Relaxed surfaces of CdAlLiMg2S5 (Cc)

Miller indices refer to the conventional cell with roughly a = 19.9 Å, b = 6.9 Å, c = 6.4 Å, beta = 90.2°. A slab's termination, or an adsorbate's site, needn't be the most stable one. Unless it was free, the lattice is the bulk crystal's, which may come from another functional.

A (110) slab (4 Al, 4 Cd, 4 Li, 8 Mg and 20 S atoms), relaxed in r2SCAN+rVV10 with the first 16 atoms held:
40
Lattice="6.3871 0 0 -0.0054 10.4879 0 0 0 26.5145" pbc="T T F"
S 5.436 4.526 10.94
Al 3.132 4.611 11.091
S 2.415 6.609 11.6
Li 6.38 6.787 11.594
Mg 3.206 0.697 12.454
S 5.636 0.71 12.478
S 2.555 3.113 12.717
Cd 6.376 3.06 12.801
Li 3.186 7.526 13.714
S 5.608 7.383 13.82
S 2.423 9.74 14.166
Mg 0.013 9.668 14.274
Cd 3.182 3.858 15.087
S 5.748 3.951 15.12
Al 6.325 6.136 15.461
S 2.242 6.163 15.632
S 5.656 5.081 7.294
Li 3.318 5.522 7.407
S 2.46 7.649 7.512
Mg 0.249 7.151 8.018
S 5.814 1.62 8.481
Al 6.285 3.771 8.906
Cd 3.428 1.667 8.986
S 2.244 3.883 9.111
Mg 3.195 8.089 9.707
S 5.608 8.25 9.888
Mg 6.376 10.475 10.23
S 2.416 10.39 10.329
S 5.619 0.026 16.39
Mg 3.201 10.349 16.352
S 2.446 2.216 16.847
Mg 6.383 2.206 16.874
S 5.441 6.788 17.481
Al 3.092 6.909 17.651
Li 0.152 8.978 17.867
S 2.483 8.923 18.188
Mg 3.48 3.363 18.652
Cd 0.243 5.045 18.853
S 5.714 2.827 19.146
S 2.615 5.486 19.353

A (010) slab (6 Al, 6 Cd, 6 Li, 12 Mg and 30 S atoms), relaxed in r2SCAN+rVV10:
60
Lattice="6.3871 0 0 -0.0108 19.8052 0 0 0 22.8047" pbc="T T F"
S 5.445 2.045 7.126
S 5.683 5.924 7.107
S 5.689 17.735 7.146
S 5.633 13.71 7.329
S 5.78 10.054 7.374
Mg 3.48 5.773 7.726
Li 3.315 13.891 7.653
Mg 3.451 17.786 7.787
Al 3.51 2.07 8.011
Cd 3.427 9.918 7.969
Cd 6.266 0.018 8.319
Li 6.298 3.987 8.336
Mg 6.305 7.821 8.335
Mg 6.324 15.766 8.446
S 2.502 0.131 8.535
S 2.346 3.807 8.547
S 2.367 7.784 8.527
Al 6.234 11.963 8.468
S 2.374 15.849 8.543
S 2.188 11.961 8.753
S 5.357 11.952 10.625
S 5.547 7.782 10.699
S 5.534 3.79 10.765
S 5.53 15.833 10.76
S 5.688 0.112 10.919
Li 3.1 3.989 10.918
Mg 3.116 7.822 10.869
Al 3.056 11.983 10.881
Mg 3.118 15.692 10.85
Cd 3.11 19.788 11.063
Cd 6.309 9.886 11.742
Al 6.255 2.08 11.923
S 2.489 10.014 11.886
Li 6.289 13.892 11.886
Mg 6.304 17.725 11.936
Mg 6.317 5.789 11.954
S 2.342 5.931 12.045
S 2.335 13.692 12.039
S 2.348 17.684 12.106
S 2.168 2.049 12.18
S 5.387 2.058 14.052
Al 3.046 2.06 14.337
S 5.573 5.947 14.262
S 5.69 10.034 14.269
S 5.534 13.71 14.258
S 5.556 17.687 14.277
Mg 3.136 5.863 14.358
Cd 3.067 9.92 14.485
Li 3.099 13.889 14.468
Mg 3.106 17.724 14.47
Cd 0.239 0.015 14.836
Al 0.312 11.973 14.794
Mg 0.263 7.883 15.018
Mg 0.281 15.675 15.079
Li 0.127 3.989 15.151
S 2.592 0.152 15.431
S 2.445 3.807 15.475
S 2.501 7.832 15.659
S 2.246 11.947 15.679
S 2.484 15.827 15.697

A (110) slab (4 Al, 4 Cd, 4 Li, 8 Mg and 20 S atoms), relaxed in r2SCAN+rVV10 with the first 16 atoms held:
40
Lattice="6.3871 0 0 -0.0054 10.4879 0 0 0 26.5728" pbc="T T F"
Mg 3.207 8.115 11.083
S 5.617 8.239 11.122
S 2.437 10.43 11.537
Mg 0.007 10.435 11.564
S 5.436 4.526 12.199
Al 3.132 4.611 12.35
S 2.415 6.609 12.859
Li 6.38 6.787 12.854
Mg 3.206 0.697 13.714
S 5.636 0.71 13.737
S 2.555 3.113 13.976
Cd 6.376 3.06 14.06
Li 3.186 7.526 14.973
S 5.608 7.383 15.079
S 2.423 9.74 15.425
Mg 0.013 9.668 15.533
S 5.666 8.844 7.042
S 2.617 1.013 7.393
Mg 3.412 9.248 7.58
Cd 0.298 0.386 7.866
S 5.653 5.079 8.504
Li 3.308 5.357 8.668
Mg 6.346 7.396 8.915
S 2.409 7.527 8.872
Cd 3.171 1.563 9.748
S 5.745 1.669 9.898
Al 6.319 3.865 10.166
S 2.244 3.884 10.39
Cd 3.172 3.696 16.387
S 5.748 3.936 16.376
Al 6.305 6.132 16.73
S 2.242 6.078 16.826
Mg 3.165 0.062 17.622
S 5.617 0.023 17.682
Mg 0.249 2.135 17.763
S 2.518 2.307 18.307
Al 3.376 7.248 18.335
S 5.444 6.628 18.757
Li 0.135 8.815 19.061
S 2.499 8.894 19.359

A (100) slab (4 Al, 4 Cd, 4 Li, 8 Mg and 20 S atoms), relaxed in r2SCAN+rVV10 with the first 18 atoms held:
40
Lattice="6.3871 0 0 0 6.9091 0 0 0 32.3479" pbc="T T F"
Mg 3.206 1.138 13.223
S 5.636 1.165 13.219
S 2.443 5.744 13.219
Mg 0.012 5.771 13.223
S 2.429 2.278 15.151
S 5.622 4.631 15.151
Mg 0.018 2.357 15.255
Mg 3.212 4.552 15.255
Li 3.192 1.122 17.093
Li 6.385 5.787 17.093
S 5.613 1.176 17.263
S 2.42 5.734 17.263
Al 6.331 2.314 18.981
S 2.248 2.485 19.012
S 5.441 4.424 19.012
Al 3.137 4.595 18.981
S 5.754 1.272 20.932
S 2.56 5.637 20.932
S 2.336 2.247 7.359
Li 0.013 2.489 7.398
Li 3.206 4.42 7.398
S 5.53 4.662 7.359
S 5.365 0.96 9.131
Al 3.052 1.166 9.053
Al 6.246 5.743 9.053
S 2.171 5.949 9.131
Cd 6.351 2.262 11.043
Cd 3.157 4.647 11.043
S 2.521 2.174 11.083
S 5.715 4.735 11.083
Cd 3.203 1.192 20.896
Cd 0.01 5.717 20.896
Mg 0.027 2.334 23.105
S 2.472 2.258 23.088
Mg 3.221 4.575 23.105
S 5.665 4.651 23.088
Mg 3.459 0.853 24.764
Mg 0.265 6.056 24.764
S 5.736 1.28 25.161
S 2.543 5.629 25.161

A (310) slab (6 Al, 6 Cd, 6 Li, 12 Mg and 30 S atoms), relaxed in r2SCAN+rVV10 with the first 24 atoms held:
60
Lattice="6.3871 0 0 -0.0054 14.3342 0 0 0 28.2955" pbc="T T F"
S 5.436 7.109 11.463
Al 3.132 7.254 11.559
S 2.423 13.22 11.963
Mg 0.013 13.205 12.093
Li 3.186 11.043 12.568
S 5.608 10.964 12.728
Mg 0.012 2.743 12.982
S 2.443 2.727 12.96
Mg 3.212 0.458 13.609
S 5.622 0.587 13.588
S 2.555 6.66 13.69
Cd 6.376 6.651 13.788
Mg 3.206 4.389 14.555
S 5.636 4.411 14.57
Al 6.325 10.601 14.757
S 2.242 10.703 14.897
S 5.748 8.499 15.447
Cd 3.182 8.402 15.461
Li 6.385 0.082 15.791
S 2.415 14.26 15.877
S 5.436 12.105 16.237
Al 3.132 12.249 16.332
S 2.429 3.881 16.736
Mg 0.018 3.866 16.866
S 2.461 8.226 7.056
Mg 0.233 8.033 7.636
Li 3.305 6.312 7.95
S 5.657 5.834 7.971
S 2.481 12.124 8.058
Mg 0.215 11.922 8.507
Mg 3.128 9.855 8.647
S 2.64 1.692 8.773
S 5.575 9.836 8.832
Cd 0.328 1.524 9.437
Mg 3.121 13.758 9.656
S 5.586 13.71 9.814
Al 6.333 5.548 9.997
S 2.248 5.653 10.211
Cd 3.165 3.262 10.58
S 5.725 3.477 10.748
Li 0.014 9.375 10.999
S 2.432 9.264 11.108
Li 3.199 1.727 17.204
S 5.6 1.618 17.587
S 2.442 7.768 17.79
Mg 6.38 7.817 17.786
Mg 3.239 5.514 18.314
S 5.658 5.602 18.387
S 2.554 11.677 18.486
Cd 6.331 11.625 18.579
Mg 3.538 9.499 18.943
S 5.781 9.405 19.538
Cd 3.63 13.651 19.543
Al 6.342 1.218 19.61
S 2.284 1.363 19.73
S 5.921 13.453 20.333
Li 0.197 4.748 20.371
Al 3.498 3.076 20.484
S 2.567 4.979 20.644
S 5.533 2.656 21.166
